Relaxed structures from a DFT study of In on Ru's site at the prismatic ⟨a⟩ edge dislocation in Ru (P63/mmc)

They can include metastable forms and reference structures, such as a clean host or a free molecule. Learned potentials proposed many of the starting structures, and made any amorphous part.

The defect in the dipole's cell (InRu647), relaxed in PBEsol with the first 422 atoms held:
648
Lattice="36.5623 0 0 1.2785 27.9945 0 0 0 8.4954" pbc="T T T"
Ru 33.139 1.44 0.001
Ru 16.396 1.511 0.001
Ru 13.59 1.647 0.001
Ru 35.95 1.571 0.001
Ru 2.203 1.706 0.001
Ru 5.069 1.844 0.001
Ru 10.767 1.772 0.001
Ru 7.897 1.909 0.001
Ru 20.654 3.629 0.001
Ru 28.887 3.576 0.001
Ru 17.89 3.741 0.001
Ru 31.65 3.666 0.001
Ru 34.426 3.784 0.001
Ru 0.657 3.914 0.001
Ru 15.121 3.865 0.001
Ru 12.313 3.998 0.001
Ru 3.474 4.056 0.001
Ru 9.509 4.143 0.001
Ru 6.395 4.243 0.001
Ru 22.066 5.915 0.001
Ru 24.777 5.869 0.001
Ru 27.488 5.876 0.001
Ru 30.207 5.932 0.001
Ru 19.352 6 0.001
Ru 32.933 6.026 0.001
Ru 16.627 6.112 0.001
Ru 35.669 6.143 0.001
Ru 13.882 6.231 0.001
Ru 1.887 6.271 0.001
Ru 4.671 6.44 0
Ru 8.126 6.424 0.002
Ru 11.076 6.373 0.001
Ru 23.445 8.224 0.001
Ru 26.122 8.202 0.002
Ru 28.802 8.229 0.001
Ru 20.774 8.295 0.001
Ru 31.477 8.304 0.001
Ru 18.115 8.397 0.001
Ru 34.137 8.417 0.001
Ru 15.479 8.521 0.001
Ru 36.764 8.554 0.001
Ru 2.775 8.739 0.001
Ru 12.884 8.674 0.001
Ru 5.314 8.927 0
Ru 10.343 8.872 0.001
Ru 7.816 8.973 0
Ru 24.787 10.545 0.002
Ru 27.44 10.544 0.001
Ru 22.142 10.601 0.001
Ru 30.089 10.6 0.002
Ru 19.509 10.702 0.001
Ru 32.725 10.705 0.001
Ru 16.89 10.828 0.001
Ru 35.343 10.842 0.001
Ru 1.378 11.002 0.001
Ru 14.286 10.968 0.001
Ru 11.699 11.111 0
Ru 3.963 11.15 0
Ru 9.12 11.232 0
Ru 6.54 11.268 0
Ru 18.256 13.143 0.001
Ru 33.964 13.14 0.001
Ru 15.657 13.281 0.001
Ru 36.562 13.297 0.001
Ru 2.6 13.446 0.001
Ru 13.059 13.422 0.001
Ru 10.453 13.534 0
Ru 5.211 13.555 0
Ru 7.834 13.588 0
Ru 17.01 15.596 0.001
Ru 35.2 15.591 0.001
Ru 1.245 15.732 0.001
Ru 14.404 15.726 0.001
Ru 3.868 15.844 0.001
Ru 11.784 15.834 0.001
Ru 6.508 15.903 0
Ru 9.151 15.898 0
Ru 15.769 18.034 0.001
Ru 36.43 18.025 0.001
Ru 2.503 18.141 0.001
Ru 13.133 18.141 0.001
Ru 5.159 18.216 0.001
Ru 7.822 18.243 0
Ru 10.483 18.217 0.001
Ru 1.092 20.422 0.001
Ru 14.523 20.439 0.001
Ru 3.776 20.514 0.001
Ru 11.845 20.524 0.001
Ru 6.469 20.566 0.001
Ru 9.158 20.57 0.001
Ru 2.343 22.786 0.001
Ru 13.249 22.813 0.001
Ru 5.077 22.868 0.001
Ru 7.804 22.904 0.001
Ru 10.526 22.884 0.001
Ru 37.432 25.022 0.001
Ru 3.651 25.136 0.001
Ru 14.694 25.067 0.001
Ru 6.417 25.216 0.001
Ru 9.171 25.229 0.001
Ru 11.925 25.176 0.001
Ru 35.924 27.229 0.001
Ru 16.175 27.292 0.001
Ru 2.173 27.36 0.001
Ru 13.38 27.418 0.001
Ru 4.981 27.483 0.001
Ru 10.567 27.534 0.001
Ru 7.786 27.562 0.001
Ru 14.957 0.839 2.125
Ru 34.579 0.771 2.125
Ru 0.827 0.902 2.125
Ru 3.659 1.037 2.125
Ru 12.157 0.965 2.125
Ru 6.496 1.134 2.125
Ru 9.307 1.102 2.125
Ru 19.245 2.928 2.125
Ru 30.288 2.863 2.125
Ru 16.472 3.05 2.125
Ru 33.07 2.978 2.125
Ru 35.86 3.106 2.125
Ru 2.108 3.243 2.125
Ru 13.678 3.187 2.125
Ru 10.872 3.315 2.124
Ru 4.968 3.399 2.125
Ru 7.934 3.515 2.124
Ru 23.413 5.112 2.125
Ru 26.134 5.093 2.125
Ru 28.861 5.13 2.125
Ru 20.689 5.183 2.125
Ru 31.595 5.213 2.125
Ru 17.957 5.288 2.125
Ru 34.339 5.323 2.125
Ru 0.541 5.446 2.125
Ru 15.217 5.404 2.125
Ru 12.43 5.527 2.125
Ru 3.346 5.568 2.125
Ru 6.318 5.638 2.125
Ru 9.603 5.611 2.124
Ru 24.779 7.427 2.125
Ru 27.469 7.432 2.125
Ru 22.092 7.472 2.125
Ru 30.161 7.484 2.125
Ru 19.414 7.556 2.125
Ru 32.845 7.577 2.125
Ru 16.748 7.666 2.125
Ru 35.508 7.695 2.125
Ru 1.57 7.84 2.125
Ru 14.112 7.795 2.125
Ru 4.108 8.04 2.125
Ru 6.596 8.019 2.122
Ru 11.534 7.96 2.124
Ru 9.025 8.075 2.125
Ru 23.453 9.779 2.125
Ru 26.115 9.755 2.125
Ru 28.778 9.782 2.125
Ru 20.803 9.855 2.125
Ru 31.433 9.858 2.125
Ru 18.169 9.961 2.125
Ru 34.069 9.974 2.125
Ru 15.552 10.085 2.125
Ru 36.681 10.11 2.125
Ru 12.957 10.219 2.124
Ru 2.706 10.267 2.124
Ru 5.28 10.43 2.124
Ru 10.38 10.374 2.124
Ru 7.823 10.495 2.124
Ru 19.533 12.269 2.125
Ru 32.691 12.267 2.125
Ru 16.926 12.399 2.125
Ru 35.298 12.409 2.125
Ru 14.328 12.541 2.125
Ru 1.331 12.571 2.125
Ru 3.927 12.704 2.124
Ru 11.735 12.678 2.124
Ru 6.529 12.803 2.124
Ru 9.135 12.777 2.124
Ru 15.679 14.852 2.125
Ru 36.534 14.86 2.125
Ru 2.579 14.997 2.124
Ru 13.073 14.981 2.124
Ru 5.198 15.096 2.124
Ru 7.83 15.126 2.124
Ru 10.457 15.081 2.124
Ru 1.212 17.295 2.125
Ru 14.427 17.294 2.125
Ru 3.847 17.399 2.124
Ru 11.796 17.395 2.124
Ru 6.497 17.454 2.124
Ru 9.149 17.451 2.124
Ru 2.46 19.695 2.125
Ru 13.163 19.7 2.124
Ru 5.136 19.769 2.124
Ru 7.815 19.795 2.124
Ru 10.493 19.772 2.124
Ru 1.005 21.973 2.125
Ru 14.585 21.995 2.125
Ru 3.73 22.066 2.125
Ru 6.45 22.121 2.124
Ru 9.16 22.127 2.124
Ru 11.872 22.081 2.124
Ru 2.289 24.333 2.125
Ru 5.052 24.422 2.124
Ru 10.537 24.442 2.125
Ru 13.284 24.367 2.125
Ru 7.796 24.463 2.124
Ru 14.748 26.611 2.125
Ru 37.363 26.559 2.125
Ru 3.606 26.682 2.125
Ru 11.949 26.733 2.125
Ru 6.4 26.777 2.125
Ru 9.174 26.795 2.124
Ru 33.139 1.44 4.249
Ru 16.396 1.511 4.249
Ru 13.59 1.647 4.249
Ru 35.95 1.571 4.249
Ru 2.203 1.706 4.249
Ru 5.069 1.844 4.248
Ru 10.767 1.772 4.249
Ru 7.897 1.909 4.248
Ru 20.654 3.629 4.249
Ru 28.887 3.576 4.249
Ru 17.89 3.741 4.249
Ru 31.65 3.666 4.249
Ru 34.426 3.784 4.249
Ru 0.657 3.914 4.249
Ru 15.121 3.864 4.249
Ru 12.313 3.998 4.249
Ru 3.474 4.056 4.248
Ru 9.509 4.143 4.249
Ru 6.395 4.243 4.249
Ru 22.066 5.915 4.249
Ru 24.777 5.869 4.249
Ru 27.488 5.876 4.249
Ru 30.207 5.932 4.249
Ru 19.352 6 4.249
Ru 32.933 6.026 4.249
Ru 16.627 6.112 4.249
Ru 35.669 6.143 4.249
Ru 13.882 6.231 4.248
Ru 1.887 6.271 4.248
Ru 4.671 6.439 4.248
Ru 8.126 6.424 4.25
Ru 11.076 6.373 4.249
Ru 23.445 8.224 4.249
Ru 26.122 8.202 4.249
Ru 28.802 8.229 4.249
Ru 20.774 8.295 4.249
Ru 31.477 8.304 4.249
Ru 18.115 8.397 4.249
Ru 34.137 8.417 4.249
Ru 15.479 8.521 4.249
Ru 36.764 8.554 4.249
Ru 2.775 8.739 4.248
Ru 12.884 8.674 4.248
Ru 5.314 8.927 4.248
Ru 10.343 8.872 4.249
Ru 7.816 8.973 4.247
Ru 24.787 10.545 4.249
Ru 27.44 10.544 4.249
Ru 22.142 10.601 4.249
Ru 30.089 10.6 4.249
Ru 19.509 10.702 4.249
Ru 32.725 10.705 4.249
Ru 16.89 10.828 4.249
Ru 35.343 10.842 4.249
Ru 1.378 11.002 4.248
Ru 14.286 10.968 4.249
Ru 11.699 11.111 4.248
Ru 3.963 11.15 4.248
Ru 9.12 11.232 4.248
Ru 6.54 11.268 4.248
Ru 18.256 13.143 4.249
Ru 33.964 13.14 4.249
Ru 15.657 13.281 4.249
Ru 36.562 13.297 4.249
Ru 2.6 13.446 4.248
Ru 13.059 13.422 4.248
Ru 10.453 13.534 4.248
Ru 5.211 13.555 4.248
Ru 7.834 13.588 4.248
Ru 17.01 15.596 4.249
Ru 35.2 15.591 4.249
Ru 1.245 15.732 4.248
Ru 14.404 15.726 4.248
Ru 3.868 15.844 4.248
Ru 11.784 15.834 4.248
Ru 6.508 15.903 4.248
Ru 9.151 15.898 4.248
Ru 15.769 18.034 4.249
Ru 36.43 18.025 4.249
Ru 2.503 18.141 4.248
Ru 13.133 18.141 4.248
Ru 5.159 18.216 4.248
Ru 7.822 18.243 4.248
Ru 10.483 18.217 4.248
Ru 1.092 20.422 4.249
Ru 14.523 20.439 4.248
Ru 3.776 20.514 4.248
Ru 11.845 20.524 4.248
Ru 6.469 20.566 4.248
Ru 9.158 20.57 4.248
Ru 2.343 22.786 4.249
Ru 13.249 22.813 4.248
Ru 5.077 22.868 4.248
Ru 7.804 22.904 4.248
Ru 10.526 22.884 4.248
Ru 37.432 25.022 4.249
Ru 3.651 25.136 4.249
Ru 14.694 25.067 4.249
Ru 6.417 25.216 4.248
Ru 9.171 25.229 4.248
Ru 11.925 25.176 4.248
Ru 35.924 27.229 4.249
Ru 16.175 27.292 4.249
Ru 2.173 27.36 4.249
Ru 13.38 27.418 4.249
Ru 4.981 27.483 4.249
Ru 10.567 27.534 4.248
Ru 7.786 27.562 4.248
Ru 14.957 0.839 6.372
Ru 34.579 0.771 6.373
Ru 0.827 0.902 6.372
Ru 3.659 1.037 6.372
Ru 12.157 0.965 6.373
Ru 6.496 1.134 6.372
Ru 9.307 1.102 6.372
Ru 19.245 2.928 6.373
Ru 30.288 2.863 6.373
Ru 16.472 3.05 6.373
Ru 33.07 2.978 6.373
Ru 35.86 3.106 6.372
Ru 2.108 3.243 6.372
Ru 13.678 3.187 6.373
Ru 10.872 3.315 6.372
Ru 4.968 3.399 6.372
Ru 7.934 3.515 6.372
Ru 23.413 5.112 6.373
Ru 26.134 5.093 6.373
Ru 28.861 5.13 6.373
Ru 20.689 5.183 6.373
Ru 31.595 5.213 6.373
Ru 17.957 5.288 6.373
Ru 34.339 5.323 6.372
Ru 0.541 5.446 6.372
Ru 15.217 5.404 6.373
Ru 12.43 5.527 6.373
Ru 3.346 5.568 6.373
Ru 6.318 5.638 6.373
Ru 9.602 5.611 6.372
Ru 24.779 7.427 6.373
Ru 27.469 7.432 6.373
Ru 22.092 7.472 6.373
Ru 30.161 7.484 6.373
Ru 19.414 7.556 6.373
Ru 32.845 7.577 6.372
Ru 16.748 7.666 6.373
Ru 35.508 7.695 6.373
Ru 1.57 7.84 6.373
Ru 14.112 7.795 6.372
Ru 4.108 8.04 6.372
Ru 6.596 8.019 6.37
Ru 11.534 7.96 6.372
Ru 9.025 8.075 6.372
Ru 23.453 9.779 6.373
Ru 26.115 9.755 6.373
Ru 28.778 9.782 6.373
Ru 20.803 9.855 6.373
Ru 31.433 9.858 6.373
Ru 18.169 9.961 6.373
Ru 34.069 9.974 6.373
Ru 15.552 10.085 6.372
Ru 36.681 10.11 6.372
Ru 12.957 10.219 6.372
Ru 2.706 10.267 6.372
Ru 5.28 10.43 6.371
Ru 10.38 10.374 6.372
Ru 7.823 10.495 6.371
Ru 19.533 12.269 6.373
Ru 32.691 12.267 6.373
Ru 16.926 12.399 6.372
Ru 35.298 12.409 6.372
Ru 14.328 12.541 6.372
Ru 1.331 12.571 6.372
Ru 3.927 12.704 6.372
Ru 11.735 12.678 6.372
Ru 6.529 12.803 6.371
Ru 9.135 12.777 6.371
Ru 15.679 14.852 6.372
Ru 36.534 14.86 6.372
Ru 2.579 14.997 6.372
Ru 13.073 14.981 6.372
Ru 5.198 15.096 6.371
Ru 7.83 15.126 6.372
Ru 10.457 15.081 6.371
Ru 1.212 17.295 6.372
Ru 14.427 17.294 6.372
Ru 3.847 17.399 6.372
Ru 11.796 17.395 6.372
Ru 6.497 17.454 6.372
Ru 9.149 17.451 6.372
Ru 2.46 19.695 6.372
Ru 13.163 19.7 6.372
Ru 5.136 19.769 6.372
Ru 7.815 19.795 6.372
Ru 10.493 19.772 6.372
Ru 1.005 21.973 6.372
Ru 14.585 21.995 6.372
Ru 3.73 22.066 6.372
Ru 6.45 22.121 6.372
Ru 9.16 22.127 6.372
Ru 11.872 22.081 6.372
Ru 2.289 24.333 6.372
Ru 5.052 24.422 6.372
Ru 10.537 24.442 6.372
Ru 13.284 24.367 6.372
Ru 7.796 24.463 6.372
Ru 14.748 26.611 6.372
Ru 37.363 26.559 6.372
Ru 3.606 26.682 6.372
Ru 11.949 26.733 6.372
Ru 6.4 26.777 6.372
Ru 9.174 26.795 6.372
Ru 21.999 1.244 0.001
Ru 24.768 1.184 0.001
Ru 27.537 1.208 0.001
Ru 30.338 1.322 0.002
Ru 19.191 1.386 0.001
Ru 23.403 3.546 0.001
Ru 26.14 3.527 0.001
Ru 23.478 12.913 0.002
Ru 26.106 12.872 0.002
Ru 28.739 12.905 0.002
Ru 20.863 13.014 0.001
Ru 31.356 13.005 0.001
Ru 24.798 15.217 0.001
Ru 27.405 15.2 0.001
Ru 22.198 15.319 0.001
Ru 30.008 15.303 0.001
Ru 32.602 15.431 0.001
Ru 19.607 15.451 0.001
Ru 26.103 17.495 0.006
Ru 28.65 17.586 0
Ru 31.23 17.736 0.001
Ru 20.969 17.767 0.001
Ru 18.379 17.907 0.001
Ru 33.817 17.887 0.001
Ru 22.376 20.035 0.005
Ru 27.322 19.974 0.031
Ru 29.832 19.967 -0.001
Ru 19.807 20.2 0.005
Ru 32.373 20.168 0.001
Ru 17.179 20.327 0
Ru 34.998 20.302 0.001
Ru 24.181 22.311 0.04
Ru 27.878 22.262 0.039
Ru 30.674 22.435 0.002
Ru 21.447 22.471 0.005
Ru 18.69 22.591 0.001
Ru 33.444 22.556 0.001
Ru 15.97 22.709 0.001
Ru 36.175 22.678 0.002
Ru 29.04 24.63 0.016
Ru 23.027 24.688 0.009
Ru 20.239 24.814 0
Ru 31.867 24.766 0.001
Ru 17.454 24.95 0.002
Ru 34.661 24.901 0.002
Ru 24.651 26.848 0.001
Ru 27.437 26.828 0
Ru 21.772 27.028 0
Ru 30.305 26.968 0.005
Ru 33.126 27.105 0.001
Ru 18.973 27.162 0.002
Ru 24.889 19.937 0.053
Ru 23.385 0.434 2.126
Ru 26.147 0.412 2.126
Ru 28.967 0.518 2.125
Ru 20.557 0.576 2.125
Ru 31.77 0.644 2.125
Ru 17.763 0.707 2.125
Ru 22.019 2.809 2.125
Ru 24.769 2.757 2.125
Ru 27.519 2.773 2.125
Ru 24.786 12.099 2.125
Ru 27.43 12.096 2.125
Ru 22.152 12.161 2.125
Ru 30.068 12.157 2.125
Ru 26.101 14.413 2.126
Ru 28.726 14.447 2.125
Ru 23.48 14.459 2.125
Ru 20.875 14.572 2.125
Ru 31.334 14.557 2.125
Ru 18.278 14.712 2.125
Ru 33.934 14.705 2.125
Ru 27.394 16.732 2.126
Ru 24.808 16.76 2.125
Ru 22.231 16.882 2.125
Ru 29.968 16.86 2.126
Ru 19.642 17.02 2.125
Ru 32.559 16.995 2.125
Ru 17.043 17.165 2.125
Ru 35.156 17.157 2.125
Ru 26.118 19.015 2.126
Ru 23.581 19.128 2.125
Ru 28.615 19.09 2.126
Ru 21.037 19.318 2.125
Ru 31.159 19.279 2.125
Ru 33.737 19.445 2.125
Ru 18.446 19.47 2.125
Ru 15.817 19.595 2.125
Ru 36.364 19.579 2.125
Ru 29.455 21.527 2.125
Ru 22.733 21.598 2.125
Ru 25.758 21.581 2.127
Ru 32.114 21.74 2.125
Ru 20.014 21.768 2.125
Ru 17.289 21.88 2.125
Ru 34.862 21.852 2.125
Ru 27.647 23.73 2.125
Ru 24.378 23.845 2.124
Ru 21.597 24.007 2.124
Ru 30.501 23.961 2.126
Ru 18.797 24.134 2.125
Ru 33.317 24.09 2.125
Ru 36.085 24.217 2.125
Ru 16.041 24.256 2.125
Ru 26.057 26.004 2.126
Ru 23.164 26.22 2.125
Ru 28.884 26.155 2.125
Ru 31.766 26.3 2.125
Ru 20.335 26.353 2.125
Ru 34.562 26.436 2.125
Ru 17.536 26.489 2.125
Ru 21.999 1.244 4.249
Ru 24.767 1.184 4.25
Ru 27.538 1.208 4.249
Ru 30.338 1.322 4.249
Ru 19.191 1.386 4.249
Ru 23.403 3.546 4.249
Ru 26.14 3.527 4.249
Ru 23.478 12.913 4.249
Ru 26.106 12.872 4.249
Ru 28.739 12.905 4.25
Ru 20.863 13.014 4.25
Ru 31.356 13.005 4.25
Ru 24.798 15.217 4.25
Ru 22.198 15.319 4.25
Ru 32.602 15.432 4.249
Ru 19.607 15.451 4.249
Ru 26.103 17.495 4.246
Ru 31.23 17.736 4.249
Ru 20.969 17.767 4.249
Ru 18.379 17.907 4.25
Ru 33.817 17.887 4.249
Ru 24.889 19.937 4.198
Ru 22.376 20.035 4.245
Ru 27.322 19.973 4.221
Ru 19.807 20.199 4.245
Ru 32.373 20.168 4.249
Ru 17.179 20.327 4.25
Ru 34.998 20.302 4.249
Ru 24.182 22.313 4.211
Ru 27.878 22.261 4.211
Ru 30.674 22.435 4.248
Ru 21.447 22.471 4.244
Ru 18.69 22.591 4.249
Ru 33.444 22.556 4.249
Ru 15.97 22.71 4.248
Ru 36.175 22.678 4.248
Ru 29.039 24.63 4.234
Ru 23.026 24.687 4.241
Ru 20.239 24.814 4.25
Ru 31.867 24.766 4.25
Ru 17.454 24.949 4.248
Ru 34.661 24.901 4.248
Ru 24.651 26.848 4.249
Ru 30.305 26.968 4.246
Ru 33.126 27.106 4.249
Ru 18.972 27.162 4.248
Ru 27.405 15.201 4.251
Ru 30.008 15.303 4.25
Ru 23.548 17.62 4.252
Ru 28.65 17.586 4.252
Ru 29.832 19.967 4.251
Ru 26.052 24.364 4.257
Ru 27.438 26.828 4.251
Ru 21.772 27.028 4.25
Ru 23.383 0.433 6.373
Ru 26.15 0.414 6.373
Ru 28.969 0.519 6.373
Ru 20.559 0.574 6.373
Ru 31.769 0.645 6.373
Ru 17.764 0.706 6.373
Ru 22.018 2.809 6.373
Ru 24.769 2.755 6.373
Ru 27.52 2.774 6.373
Ru 24.786 12.099 6.373
Ru 27.43 12.097 6.373
Ru 22.152 12.161 6.373
Ru 30.068 12.157 6.373
Ru 26.101 14.41 6.373
Ru 28.724 14.448 6.373
Ru 23.482 14.458 6.373
Ru 20.876 14.573 6.373
Ru 31.333 14.559 6.373
Ru 18.278 14.712 6.373
Ru 33.934 14.705 6.373
Ru 27.387 16.736 6.373
Ru 24.809 16.755 6.373
Ru 22.233 16.893 6.373
Ru 29.965 16.868 6.373
Ru 19.642 17.018 6.373
Ru 32.558 16.996 6.373
Ru 17.043 17.165 6.373
Ru 35.156 17.156 6.373
Ru 26.097 19.008 6.374
Ru 23.589 19.141 6.373
Ru 28.598 19.107 6.373
Ru 21.038 19.321 6.373
Ru 31.155 19.279 6.373
Ru 33.736 19.446 6.373
Ru 18.448 19.472 6.373
Ru 15.818 19.595 6.372
Ru 36.364 19.579 6.373
Ru 29.46 21.535 6.373
Ru 22.678 21.578 6.372
In 25.996 21.683 6.373
Ru 32.114 21.741 6.373
Ru 20.021 21.771 6.372
Ru 17.286 21.88 6.373
Ru 34.862 21.852 6.373
Ru 24.342 23.847 6.372
Ru 27.743 23.791 6.373
Ru 21.604 24.003 6.373
Ru 30.492 23.964 6.373
Ru 18.792 24.134 6.373
Ru 33.323 24.091 6.373
Ru 36.084 24.217 6.373
Ru 16.042 24.256 6.372
Ru 26.051 26.008 6.373
Ru 23.165 26.205 6.372
Ru 28.907 26.157 6.373
Ru 31.763 26.303 6.373
Ru 20.331 26.354 6.373
Ru 34.564 26.436 6.373
Ru 17.537 26.489 6.372
Ru 23.548 17.621 8.494
Ru 26.051 24.364 8.49
